Relaxed crystal structures

Y5W2O12 (C2/m), relaxed in r2SCAN+U+rVV10:
{"group": "C2/m", "cell": {"a": 12.277, "b": 5.701, "c": 7.505, "beta": 108.03}, "sites": [["Y", "2a", 0, 0, 0], ["Y", "4i", 0.3046, 0, 0.1391], ["Y", "4i", 0.3137, 0, 0.6772], ["W", "4h", 0, 0.2177, 0.5], ["O", "4i", 0.0008, 0, 0.2936], ["O", "4i", 0.4994, 0, 0.3189], ["O", "8j", 0.1548, 0.2524, 0.0747], ["O", "8j", 0.164, 0.2566, 0.583]]}

Mg2MnWO6 (R3), relaxed in r2SCAN+U+rVV10:
{"group": "R3", "cell": {"a": 5.169, "c": 13.968}, "sites": [["Mg", "3a", 0, 0, 0], ["Mg", "3a", 0, 0, 0.4996], ["Mn", "3a", 0, 0, 0.2164], ["W", "3a", 0, 0, 0.7036], ["O", "9b", 0.0024, 0.6421, 0.434], ["O", "9b", 0.008, 0.2914, 0.6091]]}

RbGdW2O8 (C2/c), relaxed in r2SCAN+U+rVV10:
{"group": "C2/c", "cell": {"a": 10.649, "b": 10.513, "c": 7.531, "beta": 130.27}, "sites": [["Rb", "4e", 0, 0.1986, 0.25], ["Gd", "4e", 0, 0.7725, 0.25], ["W", "8f", 0.195, 0.4978, 0.731], ["O", "8f", 0.0244, 0.3928, 0.9734], ["O", "8f", 0.127, 0.0772, 0.691], ["O", "8f", 0.1885, 0.4298, 0.4397], ["O", "8f", 0.2286, 0.159, 0.1332]]}

NaGdW2O8 (I-4), relaxed in r2SCAN+U+rVV10:
{"group": "I-4", "cell": {"a": 5.213, "c": 11.195}, "sites": [["Na", "2a", 0, 0, 0], ["Gd", "2c", 0, 0.5, 0.25], ["W", "2b", 0, 0, 0.5], ["W", "2d", 0, 0.5, 0.75], ["O", "8g", 0.1529, 0.24, 0.4104], ["O", "8g", 0.1637, 0.741, 0.8347]]}
